Relaxed structures: InAs0.125P0.5625Sb0.3125/InAs0.25P0.4375Sb0.3125 on InAs0.1875P0.5Sb0.3125(001)

Each layer is strained to the substrate's lattice, and an alloy is one quasirandom cell.

Bulk InAs0.125P0.5625Sb0.3125, strained in its (001) plane (2 As, 16 In, 9 P and 5 Sb atoms), relaxed in r2SCAN+rVV10:
32
Lattice="8.6592 0 0 0 8.6592 0 0 0 12.1679" pbc="T T T"
In 4.416 4.491 0.695
In 8.534 4.323 0.845
In 4.314 8.548 0.903
In 0.019 8.646 1.05
Sb 2.19 4.346 2.366
As 6.432 4.359 2.402
P 2.204 8.62 2.393
P 6.461 8.631 2.394
In 2.229 2.016 3.889
In 6.427 2.114 3.852
In 6.489 6.544 3.914
In 2.169 6.623 3.953
As 0.006 2.123 5.337
P 4.325 2.112 5.347
P 0.007 6.547 5.33
P 4.325 6.537 5.338
In 4.228 4.329 6.67
In 0.13 4.398 6.733
In 4.33 8.648 6.808
In 0.001 8.599 6.869
P 6.467 8.602 8.232
P 2.207 4.372 8.251
Sb 6.482 4.356 8.289
P 2.193 8.632 8.259
In 2.178 2.17 9.623
In 6.499 1.979 9.724
In 2.29 6.513 9.763
In 6.356 6.654 9.873
Sb 0.025 2.09 11.396
Sb 4.32 2.127 11.397
Sb 0.011 6.554 11.398
P 4.308 6.582 11.392

Bulk InAs0.25P0.4375Sb0.3125, strained in its (001) plane (4 As, 16 In, 7 P and 5 Sb atoms), relaxed in r2SCAN+rVV10:
32
Lattice="8.6592 0 0 0 8.6592 0 0 0 12.2757" pbc="T T T"
In 8.594 4.384 0.786
In 8.649 8.61 0.849
In 4.398 4.252 0.909
In 4.329 0.054 0.973
As 2.131 4.352 2.312
P 6.535 4.356 2.324
P 2.124 8.633 2.306
P 6.527 8.639 2.315
In 2.061 2.101 3.718
In 6.585 2.164 3.656
In 6.503 6.506 3.783
In 2.162 6.56 3.843
P 4.361 6.553 5.249
Sb 4.349 2.143 5.295
As 8.624 2.125 5.269
P 8.635 6.532 5.252
In 8.652 4.368 6.641
In 4.328 4.506 6.767
In 8.545 8.618 6.79
In 4.479 8.519 6.911
Sb 2.116 4.343 8.426
Sb 6.535 4.337 8.425
Sb 2.141 8.64 8.429
P 6.553 8.634 8.422
In 6.506 2.021 10.005
In 6.644 6.623 9.996
In 1.984 6.493 10.149
In 2.174 2.159 10.156
As 4.378 2.125 11.62
As 8.627 2.139 11.616
Sb 4.355 6.511 11.583
P 8.6 6.526 11.636

A superlattice of the two layers (10 As, 48 In, 26 P and 12 Sb atoms), relaxed in r2SCAN:
96
Lattice="8.6592 0 0 0 8.6592 0 0 0 36.6653" pbc="T T T"
In 8.561 4.387 0.671
In 4.422 4.492 0.703
In 8.634 8.593 0.823
In 4.354 8.531 0.861
P 2.157 8.604 2.247
Sb 2.156 4.355 2.297
As 6.499 4.368 2.321
P 6.502 8.613 2.323
In 2.197 1.993 3.789
In 6.461 2.113 3.773
In 6.512 6.538 3.861
In 2.15 6.639 3.878
P 4.318 2.105 5.246
As 0.012 2.117 5.301
P 0.014 6.55 5.306
P 4.32 6.54 5.268
In 4.226 4.322 6.614
In 0.132 4.394 6.711
In 4.329 8.653 6.757
In 0.001 8.601 6.851
P 2.215 4.369 8.227
P 2.2 8.634 8.24
P 6.459 8.605 8.219
Sb 6.472 4.351 8.269
In 2.18 2.17 9.621
In 6.497 1.976 9.733
In 2.292 6.511 9.758
In 6.356 6.654 9.875
Sb 0.031 2.085 11.416
Sb 4.313 2.122 11.412
Sb 0.016 6.556 11.42
P 4.304 6.585 11.408
In 4.412 4.49 12.885
In 8.533 4.32 13.046
In 4.292 8.55 13.111
In 0.04 8.647 13.268
Sb 2.195 4.347 14.578
As 6.423 4.357 14.602
P 6.454 8.633 14.587
P 2.211 8.623 14.674
In 6.413 2.107 16.063
In 6.472 6.552 16.117
In 2.249 2.051 16.167
In 2.181 6.588 16.225
P 4.36 2.131 17.642
As 8.634 2.141 17.562
P 4.355 6.523 17.615
P 8.629 6.53 17.557
In 4.367 4.344 19.023
In 8.626 4.398 18.998
In 4.353 8.64 19.088
In 8.63 8.602 19.065
As 2.155 4.372 20.518
P 6.507 4.378 20.473
P 2.152 8.615 20.472
P 6.503 8.623 20.513
In 6.551 2.179 21.828
In 2.092 2.091 21.895
In 6.496 6.497 21.996
In 2.167 6.57 22.061
As 8.622 2.127 23.435
Sb 4.351 2.146 23.524
P 8.632 6.532 23.474
P 4.362 6.553 23.489
In 8.652 4.355 24.864
In 4.326 4.506 25.014
In 8.543 8.633 25.011
In 4.479 8.524 25.155
Sb 2.109 4.339 26.677
Sb 6.54 4.336 26.674
Sb 2.134 8.644 26.684
P 6.558 8.637 26.674
In 6.505 2.021 28.279
In 6.642 6.624 28.264
In 2.175 2.162 28.429
In 1.982 6.49 28.414
As 4.377 2.126 29.915
As 8.626 2.14 29.901
Sb 4.352 6.511 29.876
P 8.599 6.525 29.917
In 8.582 4.384 31.366
In 0.001 8.61 31.424
In 4.409 4.252 31.501
In 4.315 0.056 31.562
As 2.122 4.352 32.893
P 6.542 4.351 32.949
P 2.113 8.639 32.931
P 6.533 8.639 32.891
In 2.033 2.128 34.344
In 6.611 2.135 34.281
In 6.512 6.534 34.405
In 2.145 6.535 34.462
Sb 4.35 2.139 35.889
P 8.63 6.531 35.903
P 4.355 6.554 35.867
As 8.623 2.124 35.958
